Relaxed structures from a DFT study of a free-standing 1.33 nm diameter [111] nanowire of IrAl (Pm-3m); 54 atoms per repeat

They can include metastable forms, forms that only their symmetry keeps from distorting, and reference structures, such as a clean host or a free molecule. Many lattices were held, and may come from another functional.

A wire (27 Al and 27 Ir atoms), relaxed in PBEsol:
54
Lattice="5.1857 0 0 0 23.3 0 0 -11.65 20.1784" pbc="T F F"
Al 2.593 5.825 4.367
Al 0.873 3.403 4.551
Ir 0 5.825 4.567
Al 4.313 8.247 4.551
Ir 3.441 3.488 4.681
Ir 1.744 8.162 4.681
Al 2.61 2.02 6.521
Al 2.575 9.629 6.521
Al 4.347 4.615 6.616
Al 0.839 7.036 6.616
Ir 0.019 2.225 6.668
Ir 1.743 4.643 6.659
Ir 3.443 7.007 6.659
Ir 5.167 9.425 6.668
Al 4.304 0.832 8.579
Al 0.882 10.818 8.579
Ir 1.71 1.063 8.682
Al 0.864 3.387 8.681
Ir 3.457 3.427 8.705
Ir 0 5.825 8.709
Al 2.593 5.825 8.699
Ir 1.729 8.223 8.705
Al 4.321 8.263 8.681
Ir 3.476 10.587 8.682
Al 0.856 -0.182 10.761
Ir 3.473 -0.027 10.769
Al 2.567 2.212 10.777
Ir 5.172 2.263 10.781
Ir 1.729 4.629 10.78
Al 4.321 4.621 10.784
Al 0.864 7.029 10.784
Ir 3.457 7.021 10.78
Ir 0.014 9.387 10.781
Al 2.618 9.438 10.777
Ir 1.713 11.677 10.769
Al 4.33 11.832 10.761
Ir 3.471 3.445 12.828
Ir 1.715 8.205 12.828
Ir 1.728 1.043 12.85
Al 0.89 3.423 12.874
Ir 0 5.825 12.858
Al 2.593 5.825 12.905
Al 4.296 8.227 12.874
Ir 3.457 10.607 12.85
Al 4.321 0.869 12.951
Al 0.864 10.781 12.951
Ir 5.17 2.31 14.817
Ir 0.016 9.34 14.817
Ir 1.747 4.662 14.917
Ir 3.439 6.988 14.917
Al 2.601 2.24 14.955
Al 2.584 9.41 14.955
Al 4.339 4.637 15.168
Al 0.847 7.013 15.168

A wire (27 Al and 27 Ir atoms), relaxed in r2SCAN:
54
Lattice="5.1857 0 0 0 23.3 0 0 -11.65 20.1784" pbc="T F F"
Al 2.593 5.825 4.382
Al 0.875 3.403 4.559
Ir 0 5.825 4.559
Al 4.311 8.247 4.559
Ir 3.435 3.477 4.663
Ir 1.751 8.172 4.663
Al 2.618 2.025 6.518
Al 2.568 9.624 6.518
Al 4.345 4.603 6.603
Al 0.841 7.047 6.603
Ir 0.021 2.213 6.666
Ir 1.742 4.646 6.657
Ir 3.443 7.004 6.657
Ir 5.165 9.437 6.666
Al 4.299 0.832 8.584
Al 0.887 10.818 8.584
Ir 1.709 1.054 8.673
Al 0.865 3.381 8.678
Ir 3.457 3.425 8.704
Ir 0 5.825 8.702
Al 2.593 5.825 8.703
Ir 1.728 8.225 8.704
Al 4.321 8.269 8.678
Ir 3.477 10.596 8.673
Al 0.854 -0.175 10.756
Ir 3.481 -0.048 10.769
Al 2.568 2.195 10.775
Ir 5.171 2.263 10.784
Ir 1.728 4.623 10.783
Al 4.321 4.625 10.782
Al 0.865 7.025 10.782
Ir 3.458 7.027 10.783
Ir 0.015 9.387 10.784
Al 2.618 9.456 10.775
Ir 1.705 11.698 10.769
Al 4.331 11.825 10.756
Ir 3.47 3.442 12.826
Ir 1.716 8.208 12.826
Al 4.32 0.883 12.943
Ir 1.727 1.035 12.855
Al 0.887 3.416 12.89
Ir 0 5.825 12.86
Al 2.593 5.825 12.912
Al 4.298 8.234 12.89
Ir 3.458 10.615 12.855
Al 0.866 10.767 12.943
Ir 5.162 2.3 14.835
Ir 0.024 9.35 14.835
Ir 1.748 4.666 14.929
Ir 3.438 6.984 14.929
Al 2.602 2.247 14.952
Al 2.584 9.403 14.952
Al 4.344 4.632 15.165
Al 0.842 7.018 15.166

A wire (27 Al and 27 Ir atoms, net moment 2.1 μB), relaxed in r2SCAN:
54
Lattice="5.1857 0 0 0 23.3 0 0 -11.65 20.1784" pbc="T F F"
Al 2.593 5.825 4.382
Al 0.874 3.404 4.558
Ir 0 5.825 4.559
Al 4.312 8.246 4.558
Ir 3.435 3.477 4.663
Ir 1.751 8.173 4.663
Al 2.618 2.026 6.518
Al 2.567 9.624 6.518
Al 4.345 4.605 6.603
Al 0.841 7.045 6.603
Ir 0.021 2.214 6.665
Ir 1.742 4.645 6.658
Ir 3.443 7.004 6.658
Ir 5.165 9.436 6.665
Al 4.298 0.833 8.584
Al 0.888 10.817 8.585
Ir 1.71 1.054 8.673
Al 0.865 3.381 8.679
Ir 3.458 3.424 8.703
Ir 0 5.825 8.703
Al 2.593 5.825 8.702
Ir 1.728 8.226 8.703
Al 4.321 8.268 8.679
Ir 3.476 10.596 8.673
Al 0.855 -0.175 10.758
Ir 3.48 -0.048 10.769
Al 2.568 2.195 10.776
Ir 5.171 2.264 10.783
Ir 1.728 4.625 10.782
Al 4.321 4.624 10.783
Al 0.865 7.026 10.783
Ir 3.458 7.025 10.782
Ir 0.015 9.386 10.783
Al 2.618 9.455 10.776
Ir 1.706 11.698 10.769
Al 4.33 11.825 10.758
Ir 3.47 3.443 12.826
Ir 1.715 8.207 12.826
Al 4.32 0.882 12.943
Ir 1.727 1.035 12.855
Al 0.887 3.416 12.889
Ir 0 5.825 12.861
Al 2.593 5.825 12.911
Al 4.299 8.234 12.889
Ir 3.459 10.615 12.855
Al 0.866 10.768 12.943
Ir 5.162 2.3 14.836
Ir 0.024 9.35 14.836
Ir 1.747 4.665 14.929
Ir 3.439 6.985 14.929
Al 2.601 2.245 14.951
Al 2.585 9.405 14.951
Al 4.344 4.632 15.165
Al 0.842 7.018 15.165
